Computed properties of Y6Ga2CN (P4/mmm)

Y6Ga2CN was built from Y3GaN (Pm-3m; itself a constructed crystal) by making a 1 + 1 superlattice of N and C (001) planes (on the ordered crystal's own axes).

Method
r2SCAN: meta-GGA DFT (VASP), gave the structure
HSE06: hybrid DFT (VASP), at the r2SCAN geometry
PBEsol: plane-wave DFT (VASP), relaxed for itself
PET-MAD-S 1.6: machine-learned potential, relaxed for itself

Computing times, on virtual CPUs of a shared Intel Xeon server
Method | k-points | One run
r2SCAN (VASP) | 6×6×3 | not given
PBEsol (VASP) | 6×6×3 | not given
MVS (VASP) | 6×6×3 | not given
rSCAN (GPAW) | 6×6×3 | 6.3 min on 4 CPUs
HSE06 (VASP) | 6×6×4 | not given
PET-MAD-S 1.6 | n/a | under 1 s on 1 CPU
One run is the wall time to compute the 10-atom cell from scratch, at fixed geometry with those k-points, plus any analysis of its bands, orbitals and charges, which differs between methods. HSE06 (VASP) takes its exact exchange from every second k-point along each axis.

The formation energy's elemental references include diamond-cubic C. HSE06 tends to make a metal's bands too wide and its moments too large, so a GGA is often nearer to measurement. The density of states is a broadened average over interpolated bands, and can be 20% or more from the value at the Fermi level itself.

Structure
The crystal is tetragonal (P4/mmm). Its primitive cell in POSCAR format:
Y6Ga2CN
1.0
4.7954 0 0
0 4.7954 0
0 0 9.5925
C N Ga Y
1 1 2 6
Direct
0.5 0.5 0.25
0.5 0.5 0.75
0 0 0.9954
0 0 0.5046
0 0.5 0.25
0 0.5 0.75
0.5 0 0.25
0.5 0 0.75
0.5 0.5 0.9987
0.5 0.5 0.5013

Properties
Formation energy (eV/atom): r2SCAN gives −0.918, PBEsol gives −0.815, PET-MAD-S 1.6 gives −0.908
Volume per atom (Å³): r2SCAN gives 22.06, PBEsol gives 21.42, PET-MAD-S 1.6 gives 22.14
Bulk modulus (GPa): PET-MAD-S 1.6 gives 95
Density of states within 0.4 eV of E_F (states/eV per atom): r2SCAN gives 0.30, HSE06 gives 0.25, PBEsol gives 0.32

It has no band gap in r2SCAN, and the states at the Fermi level are mainly Y d. It has none in HSE06 either.

Stability
At 0 K, PET-MAD-S 1.6 finds it unstable, with imaginary vibration in a supercell of 40 atoms (down to 38i cm⁻¹).